Relaxed crystal structures

Zr9Si7O32 (I-42m), relaxed in r2SCAN:
{"group": "I-42m", "cell": {"a": 9.405, "c": 12.21}, "sites": [["Zr", "2a", 0, 0, 0], ["Zr", "4e", 0, 0, 0.2586], ["Zr", "4c", 0.5, 0, 0], ["Zr", "8i", 0.2526, 0.2526, 0.8664], ["Si", "2b", 0, 0, 0.5], ["Si", "4d", 0.5, 0, 0.25], ["Si", "8i", 0.2471, 0.2471, 0.1197], ["O", "8i", 0.1007, 0.1007, 0.8877], ["O", "8i", 0.092, 0.092, 0.4125], ["O", "16j", 0.5871, 0.0959, 0.1616], ["O", "8i", 0.3405, 0.3405, 0.2035], ["O", "8i", 0.1568, 0.1568, 0.2121], ["O", "16j", 0.3356, 0.1516, 0.0319]]}

Zr5Ge3O16 (P-4), relaxed in PBEsol:
{"group": "P-4", "cell": {"a": 4.939, "c": 10.459}, "sites": [["Zr", "1a", 0, 0, 0], ["Zr", "1b", 0, 0, 0.5], ["Zr", "1c", 0.5, 0.5, 0], ["Zr", "2g", 0, 0.5, 0.7484], ["Ge", "1d", 0.5, 0.5, 0.5], ["Ge", "2g", 0, 0.5, 0.2544], ["O", "4h", 0.3006, 0.1913, 0.0907], ["O", "4h", 0.7631, 0.6762, 0.5844], ["O", "4h", 0.231, 0.6983, 0.1631], ["O", "4h", 0.1789, 0.2374, 0.3368]]}

Zr2GeO6 (C2/c), relaxed in PBEsol:
{"group": "C2/c", "cell": {"a": 7.046, "b": 10.521, "c": 11.064, "beta": 108.35}, "sites": [["Zr", "4e", 0, 0.1376, 0.25], ["Zr", "4e", 0, 0.6328, 0.25], ["Zr", "8f", 0.6571, 0.6194, 0.5859], ["Ge", "8f", 0.6623, 0.12, 0.5824], ["O", "8f", 0.2683, 0.2181, 0.2929], ["O", "8f", 0.029, 0.0407, 0.4068], ["O", "8f", 0.8924, 0.2037, 0.6093], ["O", "8f", 0.4417, 0.2111, 0.5709], ["O", "8f", 0.7091, 0.0321, 0.7294], ["O", "8f", 0.6307, 0.0413, 0.4341]]}
